Relaxed structures: I41/a HfGeO4(001) on P-3m1 La2O2S(0001)

3 cells of HfGeO4(001) on 5 of La2O2S(0001), with [110] along [1-100]; the film is strained by +2.2% and −1.7% in the plane and −0.1% along its normal. The learned potential PET-MAD placed the film on the substrate, for up to three pairs of terminations. DFT then relaxed up to 6 Å on each side of the interface, with the rest of the substrate held and the rest of the film rigid, and the same atoms of each slab alone.

The interface (21 Ge, 21 Hf, 30 La, 114 O and 15 S atoms), relaxed in r2SCAN+rVV10:
201
Lattice="0 7.0017 0 -10.106 -3.5008 0 0 0 51.84" pbc="T T F"
O -6.069 -1.17 6.756
O -8.09 2.33 6.756
O -4.048 2.33 6.756
O -0.005 2.33 6.756
O -2.026 5.831 6.756
La -8.091 -2.337 7.325
La -6.07 1.164 7.325
La -2.027 1.164 7.325
La -4.048 4.665 7.325
La -0.006 4.665 7.325
S -8.09 0.001 9.292
S -4.047 0.001 9.292
S -0.005 0.001 9.292
S -6.069 3.501 9.292
S -2.026 3.501 9.292
La -6.071 -1.17 11.249
La -8.092 2.331 11.249
La -4.049 2.331 11.249
La -0.007 2.331 11.249
La -2.028 5.832 11.249
O -8.085 -2.334 11.881
O -6.064 1.167 11.881
O -2.021 1.167 11.881
O -4.042 4.668 11.881
O 0 4.668 11.881
O -6.064 -1.167 13.662
O -8.085 2.334 13.662
O -4.042 2.334 13.662
O 0 2.334 13.662
O -2.021 5.835 13.662
La -8.085 -2.334 14.296
La -6.064 1.167 14.296
La -2.021 1.167 14.296
La -4.042 4.668 14.296
La 0 4.668 14.296
S -8.085 0 16.237
S -4.042 0 16.237
S 0 0 16.237
S -6.064 3.501 16.237
S -2.021 3.501 16.237
La -6.064 -1.167 18.178
La -8.085 2.334 18.178
La -4.042 2.334 18.178
La 0 2.334 18.178
La -2.021 5.835 18.178
O -8.085 -2.334 18.813
O -6.064 1.167 18.813
O -2.021 1.167 18.813
O -4.042 4.668 18.813
O 0 4.668 18.813
O -6.064 -1.167 20.593
O -8.085 2.334 20.593
O -4.042 2.334 20.593
O 0 2.334 20.593
O -2.021 5.835 20.593
La -8.079 -2.331 21.239
La -10.094 1.167 21.224
La -6.064 1.162 21.241
La -2.032 1.168 21.221
La -4.059 4.678 21.224
S -4.057 0.02 23.113
S -2.039 3.546 23.098
S -9.993 -3.45 23.245
S -6.116 3.499 23.166
S -8.099 -0.111 23.269
La -0.364 2.468 25.043
La -1.924 5.946 25.047
La -5.8 -1.222 25.2
La -8.016 2.099 25.23
La -4.209 2.432 25.164
O -2.247 1.258 25.502
O -3.746 4.781 25.571
O -0.025 4.585 25.694
O -6.084 1.05 25.758
O -6.579 3.905 26.494
O -8.064 -0.422 27.535
O -1.383 -0.451 27.626
O -8.454 2.645 27.627
O -1.406 2.833 27.646
O -4.452 2.914 27.607
O -4.926 -0.713 27.653
Hf -6.45 3.13 28.31
Ge -6.513 -0.459 28.424
Ge -9.935 2.944 28.476
Ge -2.964 2.927 28.487
Hf -3.158 -0.561 28.647
Hf -9.778 -0.473 28.648
O -9.626 -2.466 29.25
O -6.247 1.091 29.235
O -6.733 -2.028 29.29
O -2.824 4.508 29.319
O -3.25 1.394 29.38
O -0.029 4.927 29.4
O -5.083 3.192 30.237
O -4.477 -0.693 30.324
O -1.716 -0.359 30.32
O -8.437 -0.31 30.302
O -7.86 2.845 30.259
O -1.101 2.794 30.324
Hf -8.136 -2.278 31.122
Ge -1.435 1.221 31.084
Ge -8.137 1.291 31.052
Hf -4.803 1.282 31.107
Ge -4.794 4.721 31.076
Hf -1.403 4.727 31.17
O -10.039 -2.612 31.96
O -6.267 -1.914 31.973
O -6.669 0.906 31.954
O -9.613 1.578 31.993
O -2.907 1.589 31.988
O -3.309 4.398 31.98
O -8.364 -0.863 32.893
O -4.577 -0.149 32.896
O -5.003 2.659 32.872
O -7.937 3.341 32.883
O -1.207 3.344 32.9
O -1.624 6.146 32.897
Hf -6.468 -0.505 33.73
Hf -9.836 2.995 33.73
Hf -3.099 2.996 33.73
Ge -9.837 -0.506 33.8
Ge -3.099 -0.505 33.8
Ge -6.468 2.995 33.8
O -9.524 1.049 34.613
O -2.787 1.049 34.613
O -6.785 1.441 34.61
O -0.047 1.441 34.61
O -6.156 4.55 34.613
O -3.416 4.941 34.61
O -7.842 -0.701 35.482
O -5.099 -0.309 35.483
O -4.474 2.8 35.482
O -8.467 3.191 35.483
O -1.73 3.191 35.483
O -1.105 6.301 35.482
Ge -8.152 -2.256 36.297
Ge -4.783 1.245 36.297
Ge -1.414 4.746 36.297
Hf -8.152 1.246 36.365
Hf -1.415 1.246 36.365
Hf -4.783 4.747 36.365
O -9.617 -1.915 37.218
O -10.056 0.903 37.219
O -3.318 0.903 37.219
O -6.248 1.586 37.218
O -6.687 4.404 37.219
O -2.88 5.086 37.218
O -5.003 -0.848 38.097
O -7.933 -0.162 38.097
O -1.196 -0.162 38.097
O -8.372 2.653 38.097
O -1.634 2.653 38.097
O -4.565 3.339 38.097
Hf -9.836 -0.505 38.949
Hf -3.099 -0.505 38.949
Hf -6.468 2.996 38.949
Ge -6.468 -0.506 39.019
Ge -9.837 2.995 39.019
Ge -3.099 2.995 39.019
O -9.524 -2.452 39.832
O -6.785 -2.06 39.83
O -6.156 1.049 39.832
O -3.416 1.441 39.83
O -2.787 4.55 39.832
O -0.047 4.941 39.83
O -4.473 -0.696 40.727
O -8.467 -0.313 40.727
O -1.73 -0.313 40.727
O -7.841 2.805 40.727
O -1.104 2.805 40.727
O -5.099 3.188 40.727
Ge -8.154 1.245 41.531
Ge -1.416 1.245 41.531
Ge -4.785 4.746 41.531
Hf -8.154 -2.256 41.595
Hf -4.786 1.245 41.595
Hf -1.417 4.746 41.595
O -10.033 -2.615 42.402
O -6.276 -1.898 42.401
O -6.664 0.886 42.402
O -9.645 1.603 42.401
O -2.907 1.603 42.401
O -3.296 4.387 42.402
O -8.366 -0.788 43.408
O -4.573 -0.225 43.408
O -4.997 2.713 43.408
O -7.942 3.276 43.408
O -1.205 3.276 43.408
O -1.629 6.214 43.408
Hf -6.47 -0.506 44.116
Hf -9.839 2.995 44.116
Hf -3.102 2.994 44.116
Ge -9.839 -0.508 44.386
Ge -3.101 -0.508 44.386
Ge -6.47 2.993 44.386
O -9.977 -2.152 45.069
O -9.702 1.139 45.067
O -2.965 1.139 45.067
O -6.608 1.349 45.069
O -6.333 4.64 45.067
O -3.239 4.85 45.069

The strained slab of I41/a HfGeO4(001) alone (21 Ge, 21 Hf and 84 O atoms), relaxed in r2SCAN+rVV10:
126
Lattice="0 7.0017 0 -10.106 -3.5008 0 0 0 30.72" pbc="T T F"
O -4.872 -0.619 6.633
O -8.056 -0.36 6.633
O -1.318 -0.359 6.633
O -8.241 2.882 6.633
O -1.504 2.882 6.633
O -4.687 3.141 6.633
Ge -6.464 -0.489 7.385
Ge -9.833 3.012 7.385
Ge -3.095 3.012 7.385
Hf -9.833 -0.489 7.616
Hf -3.095 -0.489 7.616
Hf -6.464 3.012 7.616
O -9.605 -2.451 8.305
O -6.692 -2.028 8.305
O -6.236 1.05 8.305
O -10.061 1.473 8.305
O -3.323 1.473 8.305
O -2.868 4.551 8.305
O -4.451 -0.663 9.332
O -8.476 -0.314 9.332
O -1.738 -0.314 9.332
O -7.82 2.837 9.332
O -1.082 2.837 9.332
O -5.107 3.187 9.332
Ge -8.146 1.261 10.086
Ge -1.409 1.261 10.086
Ge -4.777 4.762 10.086
Hf -8.146 -2.239 10.15
Hf -4.777 1.262 10.15
Hf -1.409 4.763 10.15
O -10.034 -2.588 10.987
O -6.258 -1.89 10.988
O -6.665 0.912 10.987
O -9.626 1.611 10.988
O -2.889 1.611 10.988
O -3.297 4.413 10.987
O -8.356 -0.842 11.911
O -4.566 -0.136 11.912
O -4.988 2.659 11.911
O -7.934 3.365 11.912
O -1.197 3.365 11.912
O -1.619 6.16 11.911
Hf -6.46 -0.489 12.748
Hf -9.829 3.012 12.748
Hf -3.091 3.012 12.748
Ge -9.83 -0.489 12.817
Ge -3.092 -0.489 12.817
Ge -6.461 3.012 12.817
O -9.517 1.066 13.631
O -2.78 1.066 13.631
O -6.777 1.457 13.628
O -0.04 1.457 13.628
O -6.148 4.566 13.631
O -3.409 4.958 13.628
O -7.835 -0.684 14.5
O -5.091 -0.293 14.501
O -4.466 2.817 14.5
O -8.46 3.208 14.501
O -1.723 3.208 14.501
O -1.098 6.317 14.5
Ge -8.144 -2.239 15.314
Ge -4.776 1.262 15.314
Ge -1.407 4.762 15.314
Hf -8.145 1.263 15.383
Hf -1.407 1.263 15.383
Hf -4.776 4.764 15.383
O -9.61 -1.899 16.236
O -10.049 0.92 16.237
O -3.311 0.92 16.237
O -6.241 1.602 16.236
O -6.68 4.421 16.237
O -2.873 5.103 16.236
O -4.996 -0.831 17.115
O -7.926 -0.146 17.115
O -1.189 -0.146 17.115
O -8.364 2.67 17.115
O -1.627 2.67 17.115
O -4.557 3.355 17.115
Hf -9.829 -0.489 17.967
Ge -6.461 -0.489 18.037
Hf -3.091 -0.489 17.967
Ge -9.83 3.012 18.037
Hf -6.46 3.012 17.967
Ge -3.092 3.012 18.037
O -9.517 -2.435 18.85
O -6.777 -2.044 18.848
O -6.148 1.066 18.85
O -3.409 1.457 18.848
O -2.78 4.566 18.85
O -0.04 4.958 18.848
O -4.465 -0.679 19.745
O -8.46 -0.297 19.745
O -1.723 -0.297 19.745
O -7.834 2.821 19.745
O -1.097 2.821 19.745
O -5.091 3.204 19.745
Ge -8.146 1.262 20.549
Ge -1.409 1.262 20.549
Ge -4.778 4.763 20.549
Hf -8.147 -2.239 20.613
Hf -4.778 1.262 20.613
Hf -1.41 4.763 20.613
O -10.026 -2.598 21.42
O -6.269 -1.882 21.419
O -6.657 0.903 21.42
O -9.637 1.619 21.419
O -2.9 1.619 21.419
O -3.288 4.404 21.42
O -8.359 -0.771 22.426
O -4.566 -0.208 22.426
O -4.99 2.73 22.426
O -7.935 3.293 22.426
O -1.197 3.293 22.426
O -1.622 6.23 22.426
Hf -6.463 -0.49 23.134
Hf -9.832 3.011 23.134
Hf -3.094 3.011 23.134
Ge -9.831 -0.491 23.404
Ge -3.094 -0.491 23.404
Ge -6.463 3.01 23.404
O -9.969 -2.136 24.087
O -9.695 1.156 24.085
O -2.957 1.156 24.085
O -6.601 1.365 24.087
O -6.326 4.657 24.085
O -3.232 4.866 24.087
